Relaxed structures from a DFT study of these cases:
- the reaction [C5H7O2]* + Mo(CO)6 → [C5H7O2]Mo(CO)5* + CO at a full inhibitor layer of acetylacetone (enol) (bound by Hacac → C5H7O2* + ½ H2; 3.3 per nm²), less one molecule per cell, on bare Mo(110)
- Mo(CO)6 adsorbed on a full inhibitor layer of acetylacetone (enol) (bound by Hacac → C5H7O2* + ½ H2; 3.3 per nm²), less one molecule per cell, on bare Mo(110)
- the reaction Mo(CO)6 → Mo(CO)5* + CO* at a full inhibitor layer of acetylacetone (enol) (bound by Hacac → C5H7O2* + ½ H2; 3.3 per nm²), less one molecule per cell, on bare Mo(110)
- the reaction [C5H7O2]* + Mo(CO)6 → [C5H7O2]Mo(CO)5* + CO at a full inhibitor layer of acetylacetone (enol) (bound by Hacac → C5H7O2* + ½ H2; 3.3 per nm²) on bare Mo(110)
- the reaction Mo(CO)6 → Mo(CO)5* + CO* at a full inhibitor layer of acetylacetone (enol) (bound by Hacac → C5H7O2* + ½ H2; 3.3 per nm²) on bare Mo(110)
- Mo(CO)6 adsorbed on a full inhibitor layer of acetylacetone (enol) (bound by Hacac → C5H7O2* + ½ H2; 3.3 per nm²) on bare Mo(110)

They can include metastable forms and reference structures, such as a clean host or a free molecule. Learned potentials proposed many of the starting structures, and made any amorphous part.

A slab (C26H28Mo89O14), relaxed in r2SCAN+rVV10 with the first 44 atoms held:
157
Lattice="12.9631 0 0 -6.1003 11.8623 0 0 0 30" pbc="T T F"
Mo 6.482 0 6
Mo 9.15 0.539 6
Mo 11.819 1.078 6
Mo 1.525 1.618 6
Mo 4.194 2.157 6
Mo 6.863 2.696 6
Mo 9.532 3.235 6
Mo -0.762 3.774 6
Mo 1.906 4.314 6
Mo 4.575 4.853 6
Mo 7.244 5.392 6
Mo -3.05 5.931 6
Mo -0.381 6.47 6
Mo 2.288 7.01 6
Mo 4.957 7.549 6
Mo 7.625 8.088 6
Mo -2.669 8.627 6
Mo 0 9.166 6
Mo 2.669 9.706 6
Mo 5.338 10.245 6
Mo -4.957 10.784 6
Mo -2.288 11.323 6
Mo 0 0 8.223
Mo 2.669 0.539 8.223
Mo 5.338 1.078 8.223
Mo 8.007 1.618 8.223
Mo 10.676 2.157 8.223
Mo 0.381 2.696 8.223
Mo 3.05 3.235 8.223
Mo 5.719 3.774 8.223
Mo 8.388 4.314 8.223
Mo -1.906 4.853 8.223
Mo 0.763 5.392 8.223
Mo 3.431 5.931 8.223
Mo 6.1 6.47 8.223
Mo 8.769 7.01 8.223
Mo -1.525 7.549 8.223
Mo 1.144 8.088 8.223
Mo 3.813 8.627 8.223
Mo 6.482 9.166 8.223
Mo -3.813 9.706 8.223
Mo -1.144 10.245 8.223
Mo 1.525 10.784 8.223
Mo 4.194 11.323 8.223
Mo 9.127 0.537 10.397
Mo 6.844 2.69 10.411
Mo 9.524 3.27 10.446
Mo -0.759 3.767 10.421
Mo 1.9 4.341 10.372
Mo 7.669 8.048 10.385
Mo -2.677 8.646 10.416
Mo 0.007 9.162 10.449
Mo 5.354 10.248 10.447
Mo 0.387 11.857 10.45
Mo 11.816 1.046 10.457
Mo 1.507 1.606 10.457
Mo 4.202 2.148 10.517
Mo 4.578 4.868 10.518
Mo 7.258 5.378 10.453
Mo -3.037 5.933 10.48
Mo -0.375 6.488 10.479
Mo 2.313 7.038 10.506
Mo 5.007 7.544 10.47
Mo 2.672 9.718 10.518
Mo -4.95 10.788 10.503
Mo -2.286 11.33 10.478
Mo 0.394 2.772 12.527
Mo 6.681 9.032 12.547
Mo 7.979 1.634 12.612
Mo 10.679 2.166 12.557
Mo 2.914 3.263 12.65
Mo 8.354 4.285 12.626
Mo 0.742 5.417 12.626
Mo 3.489 5.879 12.617
Mo -1.597 7.635 12.64
Mo -1.188 10.302 12.632
Mo 2.514 0.638 12.719
Mo 5.309 1.136 12.676
Mo 5.849 3.787 12.726
Mo -1.682 4.824 12.74
Mo 6.136 6.463 12.687
Mo 8.82 6.935 12.662
Mo 1.042 8.114 12.716
Mo -3.832 9.667 12.662
Mo 1.482 10.766 12.656
Mo 4.131 11.479 12.682
Mo 6.799 11.826 12.749
Mo 3.867 8.805 12.766
C 5.414 10.019 13.75
O 9.678 5.441 14.047
O -2.021 11.806 14.008
O 8.682 0.13 14.11
O -1.512 3.235 14.195
C 2.521 8.974 14.193
O 5.166 2.517 14.271
O 0.879 6.511 14.304
O 4.733 6.487 14.316
O 1.334 9.458 14.425
O 5.441 11.175 14.39
O 1.334 0.44 14.486
C 9.14 2.479 14.532
C 3.738 4.37 14.513
C 5.067 5.102 14.541
C 3.86 2.912 14.646
C -0.363 5.86 14.607
C -2.851 6.658 14.638
C -2.232 10.496 14.571
C 8.232 1.335 14.705
C 10.58 2.279 14.711
C -1.42 6.9 14.688
H 8.696 3.398 14.948
C -3.65 10.268 14.988
H 2.991 4.815 15.185
C -4.577 11.264 15.274
H -1.16 7.707 15.374
H -0.259 10.311 15.505
H 6.516 0.484 15.647
H 0.499 4.152 15.636
H 8.238 7.215 15.567
H -3.713 9.44 15.68
H 12.175 1.387 15.778
H 6.326 3.947 15.844
C 5.892 4.943 15.798
C -0.186 4.981 15.829
H 6.705 5.671 15.813
C 9.263 6.972 15.835
C -1.314 10.295 15.765
C 7.352 1.139 15.887
H 3.452 1.192 15.882
C 11.119 1.604 15.92
C 3.38 2.277 15.92
Mo 3.929 8.119 15.856
H 10.585 0.685 16.148
H 2.342 2.553 16.11
H -1.143 4.561 16.136
H 6.948 2.093 16.221
C 5.909 8.428 16.266
H -1.518 9.345 16.255
H -3.285 7.783 16.428
C 2.035 7.786 16.438
H 6.541 11.169 16.382
H 9.252 6.08 16.474
H -1.517 11.088 16.496
C -5.352 11.288 16.545
H 0.203 5.59 16.647
H 7.926 0.695 16.708
H 5.273 5.089 16.69
H 11.017 2.281 16.778
H 3.993 2.631 16.758
C 3.648 9.751 16.847
O 6.892 8.503 16.867
H 0.897 0.421 16.976
O 1.03 7.759 17.003
H -5.001 10.539 17.244
O 3.497 10.732 17.446
C 4.171 7.156 17.55
O 4.239 6.635 18.578

A slab (C25H28Mo89O13), relaxed in r2SCAN+rVV10 with the first 44 atoms held:
155
Lattice="12.9631 0 0 -6.1003 11.8623 0 0 0 30" pbc="T T F"
Mo 6.482 0 6
Mo 9.15 0.539 6
Mo 11.819 1.078 6
Mo 1.525 1.618 6
Mo 4.194 2.157 6
Mo 6.863 2.696 6
Mo 9.532 3.235 6
Mo -0.762 3.774 6
Mo 1.906 4.314 6
Mo 4.575 4.853 6
Mo 7.244 5.392 6
Mo -3.05 5.931 6
Mo -0.381 6.47 6
Mo 2.288 7.01 6
Mo 4.957 7.549 6
Mo 7.625 8.088 6
Mo -2.669 8.627 6
Mo 0 9.166 6
Mo 2.669 9.706 6
Mo 5.338 10.245 6
Mo -4.957 10.784 6
Mo -2.288 11.323 6
Mo 0 0 8.223
Mo 2.669 0.539 8.223
Mo 5.338 1.078 8.223
Mo 8.007 1.618 8.223
Mo 10.676 2.157 8.223
Mo 0.381 2.696 8.223
Mo 3.05 3.235 8.223
Mo 5.719 3.774 8.223
Mo 8.388 4.314 8.223
Mo -1.906 4.853 8.223
Mo 0.763 5.392 8.223
Mo 3.431 5.931 8.223
Mo 6.1 6.47 8.223
Mo 8.769 7.01 8.223
Mo -1.525 7.549 8.223
Mo 1.144 8.088 8.223
Mo 3.813 8.627 8.223
Mo 6.482 9.166 8.223
Mo -3.813 9.706 8.223
Mo -1.144 10.245 8.223
Mo 1.525 10.784 8.223
Mo 4.194 11.323 8.223
Mo 9.135 0.526 10.393
Mo 11.824 1.057 10.442
Mo 6.858 2.682 10.411
Mo 9.524 3.269 10.449
Mo -0.76 3.768 10.426
Mo 1.895 4.336 10.38
Mo 5.004 7.535 10.448
Mo 7.653 8.072 10.386
Mo -2.681 8.651 10.419
Mo 0.002 9.157 10.444
Mo 5.356 10.251 10.443
Mo 1.515 1.605 10.462
Mo 4.214 2.149 10.523
Mo 4.574 4.859 10.526
Mo 7.251 5.377 10.466
Mo -3.043 5.941 10.478
Mo -0.38 6.488 10.48
Mo 2.302 7.029 10.501
Mo 2.655 9.713 10.482
Mo -4.954 10.792 10.512
Mo -2.286 11.337 10.477
Mo 0.392 11.852 10.458
Mo 8.033 1.61 12.626
Mo 10.692 2.142 12.552
Mo 0.39 2.772 12.556
Mo 8.351 4.281 12.629
Mo 0.747 5.432 12.641
Mo 3.495 5.863 12.623
Mo 6.14 6.543 12.627
Mo 8.825 6.954 12.644
Mo -1.599 7.652 12.645
Mo 3.796 8.744 12.643
Mo 6.548 9.077 12.63
Mo -3.879 9.651 12.62
Mo -1.152 10.295 12.648
Mo 4.222 11.386 12.648
Mo 5.348 1.127 12.676
Mo 2.903 3.235 12.652
Mo -1.686 4.846 12.739
Mo 1.035 8.1 12.722
Mo 1.502 10.748 12.664
Mo 2.565 0.633 12.753
Mo 5.877 3.763 12.77
Mo 6.849 11.85 12.763
O 9.667 5.444 14.049
C 5.365 9.908 14.047
O -1.95 11.8 13.998
O 8.741 0.092 14.101
O -1.413 3.224 14.138
O 4.85 6.354 14.243
C 2.572 8.916 14.179
O 5.168 2.463 14.289
O 0.846 6.55 14.318
O 5.436 11.231 14.336
O 1.389 0.231 14.49
C 9.264 2.43 14.539
C 3.728 4.306 14.527
O 1.425 9.363 14.521
C 3.844 2.842 14.642
C 5.089 4.965 14.554
C -0.4 5.902 14.616
C -2.018 10.511 14.63
C 8.341 1.301 14.717
C 10.71 2.242 14.694
C -2.899 6.664 14.657
C -1.47 6.932 14.705
H 8.824 3.358 14.939
C -3.415 10.122 14.909
C -4.514 10.945 15.134
H 2.988 4.75 15.206
H -1.222 7.747 15.39
Mo 4.496 8.29 15.355
H -3.447 9.229 15.511
H 8.182 7.303 15.571
H -0.085 10.561 15.632
H 6.534 0.655 15.677
H -0.617 1.347 15.729
H 0.487 4.227 15.685
H 6.774 5.404 15.825
C 9.18 6.958 15.848
H 3.407 1.116 15.869
C 7.471 1.152 15.915
C 11.302 1.613 15.903
C 3.346 2.201 15.908
C 5.84 4.842 15.857
C -0.218 5.045 15.853
C -1.139 10.43 15.858
H 2.306 2.48 16.084
H 6.069 3.797 16.058
H 6.527 10.934 16.135
H 10.75 0.73 16.207
H -1.17 4.616 16.162
H 7.239 2.136 16.32
H -1.25 9.455 16.331
C -5.395 10.691 16.306
H 9.07 6.024 16.41
C 3.055 7.515 16.49
H -3.327 7.678 16.525
C 4.136 9.845 16.458
H -1.453 11.184 16.591
H 7.999 0.577 16.684
H 11.265 2.34 16.724
H 5.229 5.23 16.682
H 0.162 5.682 16.657
H 7.669 9.671 16.665
H 3.948 2.55 16.755
C 5.809 7.871 16.776
H -5.024 11.358 17.095
O 2.195 7.199 17.191
O 3.898 10.714 17.187
O 6.509 7.695 17.683
